Relaxed structures: P-43m Cu3TaSe4(100) on Pm-3m BaSnO3(100)

2 cells of Cu3TaSe4(100) on 4 of BaSnO3(100), with [011] along [010]; the film is strained by +3.8% and +3.8% in the plane and −1.6% along its normal. The learned potential PET-MAD placed the film on the substrate, for up to three pairs of terminations. DFT then relaxed up to 6 Å on each side of the interface, with the rest of the substrate held and the rest of the film rigid, and the same atoms of each slab alone.

The interface (20 Ba, 24 Cu, 60 O, 32 Se, 20 Sn and 8 Ta atoms), relaxed in r2SCAN+rVV10:
164
Lattice="8.2465 0 0 0 8.2465 0 0 0 56" pbc="T T F"
O 2.059 2.06 7.163
O 6.182 2.06 7.163
O 2.059 6.183 7.163
O 6.182 6.183 7.163
Ba 0.001 4.122 7.287
Ba 4.125 4.122 7.287
Ba 0.001 8.245 7.287
Ba 4.125 8.245 7.287
O 0 2.06 9.223
Sn 2.061 2.059 9.202
O 4.123 2.06 9.223
Sn 6.184 2.059 9.202
O 2.062 4.122 9.223
O 6.185 4.122 9.223
O 0 6.183 9.223
Sn 2.061 6.183 9.202
O 4.123 6.183 9.223
Sn 6.184 6.183 9.202
O 2.062 8.245 9.223
O 6.185 8.245 9.223
O 2.061 2.062 11.272
O 6.184 2.062 11.272
Ba 4.121 4.12 11.301
Ba 8.244 4.12 11.301
O 2.061 6.185 11.272
O 6.184 6.185 11.272
Ba 4.121 8.244 11.301
Ba 8.244 8.244 11.301
O 2.062 0 13.336
O 6.185 0 13.336
O 0 2.062 13.336
Sn 2.062 2.062 13.336
O 4.123 2.062 13.336
Sn 6.185 2.062 13.336
O 2.062 4.123 13.336
O 6.185 4.123 13.336
O 0 6.185 13.336
Sn 2.062 6.185 13.336
O 4.123 6.185 13.336
Sn 6.185 6.185 13.336
Ba 0 0 15.397
Ba 4.123 0 15.397
O 2.062 2.062 15.397
O 6.185 2.062 15.397
Ba 0 4.123 15.397
Ba 4.123 4.123 15.397
O 2.062 6.185 15.397
O 6.185 6.185 15.397
O 2.062 0 17.459
O 6.185 0 17.459
O 0 2.062 17.459
Sn 2.062 2.062 17.459
O 4.123 2.062 17.459
Sn 6.185 2.062 17.459
O 2.062 4.123 17.459
O 6.185 4.123 17.459
O 0 6.185 17.459
Sn 2.062 6.185 17.459
O 4.123 6.185 17.459
Sn 6.185 6.185 17.459
Ba 0 0 19.52
Ba 4.123 0 19.52
O 2.062 2.062 19.52
O 6.185 2.062 19.52
Ba 0 4.123 19.52
Ba 4.123 4.123 19.52
O 2.062 6.185 19.52
O 6.185 6.185 19.52
O 2.058 0.001 21.604
O 6.189 0.001 21.604
O 0 2.059 21.591
Sn 2.057 2.058 21.579
O 4.123 2.057 21.563
Sn 6.19 2.058 21.579
O 2.058 4.124 21.559
O 6.189 4.124 21.559
O 0 6.189 21.606
Sn 2.059 6.19 21.581
O 4.123 6.191 21.551
Sn 6.188 6.19 21.581
Ba 4.124 4.122 23.48
O 2.103 2.124 23.646
O 6.144 2.124 23.646
O 2.133 6.126 23.648
O 6.114 6.127 23.648
Ba 0 0.007 23.659
Ba 4.124 0.003 23.675
Ba 0 4.121 23.664
O 0.001 6.149 25.523
O 2.098 0.002 25.58
O 6.149 0.002 25.58
O 0 2.102 25.572
Sn 2.027 2.028 25.708
Sn 6.22 2.028 25.708
Sn 2.018 6.224 25.707
Sn 6.229 6.224 25.707
O 4.123 2.193 25.778
O 2.189 4.128 25.884
O 6.059 4.129 25.884
O 4.124 6.061 25.852
Cu 4.124 4.127 26.389
Se 1.997 2.066 28.55
Se 6.25 2.067 28.549
Se 2.099 6.227 28.542
Se 6.148 6.227 28.542
Ta 4.123 2.077 29.766
Cu 2.06 4.145 29.824
Cu 6.187 4.145 29.825
Ta 0 6.215 29.789
Cu 2.057 0.026 29.867
Cu 6.189 0.026 29.866
Se 4.124 0.085 31.196
Se 4.123 4.087 31.169
Se 0 4.201 31.18
Se 0 8.211 31.211
Cu 4.123 2.094 32.553
Cu 0 6.198 32.561
Se 2.1 2.082 33.954
Se 6.146 2.089 33.955
Se 2.023 6.212 33.955
Se 6.224 6.205 33.954
Cu 2.059 0.024 35.336
Cu 6.186 0.023 35.325
Ta 4.123 2.082 35.327
Cu 2.063 4.146 35.325
Cu 6.182 4.147 35.336
Ta 0 6.205 35.327
Se 4.126 0.06 36.702
Se 4.116 4.107 36.701
Se 0.003 4.183 36.702
Se 8.24 8.23 36.701
Cu 4.121 2.085 38.092
Cu 8.244 6.208 38.092
Se 2.1 2.082 39.484
Se 6.146 2.089 39.484
Se 2.023 6.212 39.484
Se 6.224 6.205 39.484
Cu 2.059 0.024 40.866
Cu 6.186 0.023 40.855
Ta 4.123 2.082 40.857
Cu 2.063 4.146 40.855
Cu 6.182 4.147 40.866
Ta 0 6.205 40.857
Se 4.126 0.06 42.232
Se 4.116 4.107 42.23
Se 0.003 4.183 42.232
Se 8.24 8.23 42.23
Cu 4.121 2.085 43.622
Cu 8.244 6.208 43.622
Se 2.025 6.207 44.975
Se 6.222 6.207 44.979
Se 2.128 2.084 45.056
Se 6.119 2.084 45.053
Ta 0.002 6.208 46.33
Cu 2.114 4.191 46.37
Cu 6.141 4.186 46.372
Cu 2.117 8.225 46.372
Cu 6.136 8.229 46.368
Ta 4.125 2.084 46.488
Se 0 0.009 47.733
Se 4.125 0.016 47.747
Se 0.002 4.163 47.74
Se 4.125 4.151 47.744
Cu 8.233 6.212 48.871

The strained slab of P-43m Cu3TaSe4(100) alone (24 Cu, 32 Se and 8 Ta atoms), relaxed in r2SCAN+rVV10:
64
Lattice="8.2465 0 0 0 8.2465 0 0 0 33.6" pbc="T T F"
Se 2.117 2.104 6.629
Se 6.131 2.103 6.628
Se 2.043 6.228 6.557
Se 6.202 6.227 6.56
Ta 4.124 2.1 7.944
Ta 0 6.226 7.913
Cu 4.121 6.191 7.852
Cu 2.07 0.039 7.967
Cu 6.177 0.039 7.966
Cu 2.075 4.168 7.97
Cu 6.175 4.165 7.97
Se 0.002 4.228 9.316
Se 0 8.222 9.319
Se 4.124 0.067 9.37
Se 4.125 4.126 9.383
Cu 0 6.224 10.704
Cu 4.123 2.088 10.751
Se 2.101 2.094 12.116
Se 6.146 2.101 12.117
Se 2.023 6.224 12.117
Se 6.224 6.217 12.116
Cu 2.059 0.036 13.498
Cu 6.186 0.035 13.487
Ta 4.124 2.094 13.489
Cu 2.063 4.158 13.487
Cu 6.182 4.159 13.498
Ta 0 6.217 13.489
Se 4.126 0.072 14.864
Se 4.117 4.119 14.863
Se 0.003 4.195 14.864
Se 8.24 8.242 14.863
Cu 4.121 2.097 16.254
Cu 8.244 6.22 16.254
Se 2.101 2.094 17.646
Se 6.146 2.101 17.646
Se 2.023 6.224 17.646
Se 6.224 6.217 17.646
Cu 2.059 0.036 19.028
Cu 6.186 0.035 19.017
Ta 4.124 2.094 19.019
Cu 2.063 4.158 19.017
Cu 6.182 4.159 19.028
Ta 0 6.217 19.019
Se 4.126 0.072 20.393
Se 4.117 4.119 20.392
Se 0.003 4.195 20.393
Se 8.24 8.242 20.392
Cu 4.121 2.097 21.784
Cu 8.244 6.22 21.784
Se 2.025 6.218 23.137
Se 6.222 6.218 23.141
Se 2.129 2.096 23.218
Se 6.119 2.096 23.215
Cu 2.114 4.202 24.532
Cu 6.141 4.197 24.534
Ta 0.002 6.219 24.492
Cu 2.118 8.237 24.534
Cu 6.136 8.241 24.53
Ta 4.125 2.095 24.65
Se 0 0.02 25.894
Se 4.125 0.028 25.909
Se 0.002 4.175 25.902
Se 4.125 4.163 25.906
Cu 8.233 6.223 27.033

The interface (20 Ba, 24 Cu, 60 O, 32 Se, 20 Sn and 8 Ta atoms), relaxed in r2SCAN+rVV10:
164
Lattice="8.2465 0 0 0 8.2465 0 0 0 56" pbc="T T F"
Sn 2.06 2.06 7.01
O 4.122 2.059 6.992
Sn 6.183 2.06 7.01
O 8.245 2.059 6.992
O 2.064 4.122 6.992
O 6.187 4.122 6.992
Sn 2.06 6.184 7.01
O 4.122 6.182 6.992
Sn 6.183 6.184 7.01
O 8.245 6.182 6.992
O 2.064 8.245 6.992
O 6.187 8.245 6.992
O 2.062 2.061 9.036
O 6.185 2.061 9.036
Ba 4.122 4.12 8.983
Ba 8.245 4.12 8.983
O 2.062 6.184 9.036
O 6.185 6.184 9.036
Ba 4.122 8.243 8.983
Ba 8.245 8.243 8.983
O 0.001 2.061 11.092
Sn 2.062 2.06 11.098
O 4.124 2.061 11.092
Sn 6.186 2.06 11.098
O 2.064 4.122 11.093
O 6.187 4.122 11.093
O 0.001 6.184 11.092
Sn 2.062 6.183 11.098
O 4.124 6.184 11.092
Sn 6.186 6.183 11.098
O 2.064 8.245 11.093
O 6.187 8.245 11.093
Ba 0 0 13.153
Ba 4.123 0 13.153
O 2.062 2.062 13.153
O 6.185 2.062 13.153
Ba 0 4.123 13.153
Ba 4.123 4.123 13.153
O 2.062 6.185 13.153
O 6.185 6.185 13.153
O 2.062 0 15.215
O 6.185 0 15.215
O 0 2.062 15.215
Sn 2.062 2.062 15.215
O 4.123 2.062 15.215
Sn 6.185 2.062 15.215
O 2.062 4.123 15.215
O 6.185 4.123 15.215
O 0 6.185 15.215
Sn 2.062 6.185 15.215
O 4.123 6.185 15.215
Sn 6.185 6.185 15.215
Ba 0 0 17.276
Ba 4.123 0 17.276
O 2.062 2.062 17.276
O 6.185 2.062 17.276
Ba 0 4.123 17.276
Ba 4.123 4.123 17.276
O 2.062 6.185 17.276
O 6.185 6.185 17.276
O 2.062 0 19.338
O 6.185 0 19.338
O 0 2.062 19.338
Sn 2.062 2.062 19.338
O 4.123 2.062 19.338
Sn 6.185 2.062 19.338
O 2.062 4.123 19.338
O 6.185 4.123 19.338
O 0 6.185 19.338
Sn 2.062 6.185 19.338
O 4.123 6.185 19.338
Sn 6.185 6.185 19.338
O 2.06 2.062 21.384
O 6.186 2.063 21.403
Ba 4.123 4.126 21.386
Ba 8.245 4.126 21.386
O 2.065 6.185 21.404
O 6.181 6.184 21.389
Ba 4.123 8.244 21.386
Ba 8.245 8.244 21.386
Sn 2.06 2.062 23.438
O 4.123 2.059 23.423
O 8.245 2.065 23.427
O 2.064 4.125 23.433
O 2.058 8.246 23.433
Sn 6.184 2.062 23.48
O 6.181 4.142 23.484
Sn 2.06 6.185 23.486
O 4.14 6.188 23.482
Sn 6.184 6.185 23.456
O 8.229 6.182 23.466
O 6.187 8.229 23.48
Ba 0.049 0.055 25.436
Ba 4.066 0.059 25.433
Ba 0.051 4.066 25.435
Ba 4.065 4.057 25.434
O 2.065 2.064 25.46
O 6.18 2.062 25.494
O 2.054 6.186 25.504
O 6.203 6.193 25.542
Cu 6.156 6.175 27.366
Se 4.097 2.041 28.589
Se 8.215 2.041 28.59
Se 4.135 6.165 28.61
Se 8.183 6.165 28.62
Ta 2.033 2.041 29.871
Cu 4.125 0.025 29.98
Cu 8.186 0.026 29.983
Cu 4.125 4.056 29.98
Cu 8.187 4.056 29.983
Ta 6.157 6.163 30.006
Se 2.033 0.038 31.291
Se 2.033 4.043 31.292
Se 6.155 4.135 31.367
Se 6.154 8.191 31.368
Cu 2.032 2.04 32.687
Cu 6.154 6.163 32.746
Se 0.009 2.037 34.111
Se 4.054 2.044 34.111
Se 4.132 6.16 34.111
Se 8.177 6.167 34.111
Ta 2.031 2.037 35.483
Cu 4.09 4.102 35.493
Cu 8.217 4.101 35.481
Ta 6.155 6.16 35.483
Cu 4.094 8.225 35.481
Cu 8.213 8.226 35.493
Se 2.034 0.015 36.858
Se 2.025 4.062 36.857
Se 6.157 4.138 36.858
Se 6.148 8.185 36.857
Cu 2.029 2.04 38.248
Cu 6.152 6.163 38.248
Se 0.009 2.037 39.64
Se 4.054 2.044 39.641
Se 4.132 6.16 39.64
Se 8.177 6.167 39.641
Ta 2.031 2.037 41.013
Cu 4.09 4.102 41.022
Cu 8.217 4.101 41.011
Ta 6.155 6.16 41.013
Cu 4.094 8.225 41.011
Cu 8.213 8.226 41.022
Se 2.034 0.015 42.388
Se 2.025 4.062 42.387
Se 6.157 4.138 42.388
Se 6.148 8.185 42.387
Cu 2.029 2.04 43.778
Cu 6.152 6.163 43.778
Se 0.006 2.039 45.136
Se 4.057 2.038 45.131
Se 4.16 6.162 45.212
Se 8.15 6.162 45.209
Cu 4.145 0.022 46.526
Cu 8.172 0.017 46.528
Ta 2.033 2.039 46.486
Cu 4.149 4.057 46.528
Cu 8.167 4.061 46.525
Ta 6.157 6.162 46.645
Se 2.031 4.087 47.889
Se 6.157 4.094 47.904
Se 2.033 8.242 47.896
Se 6.156 8.23 47.901
Cu 2.018 2.043 49.027
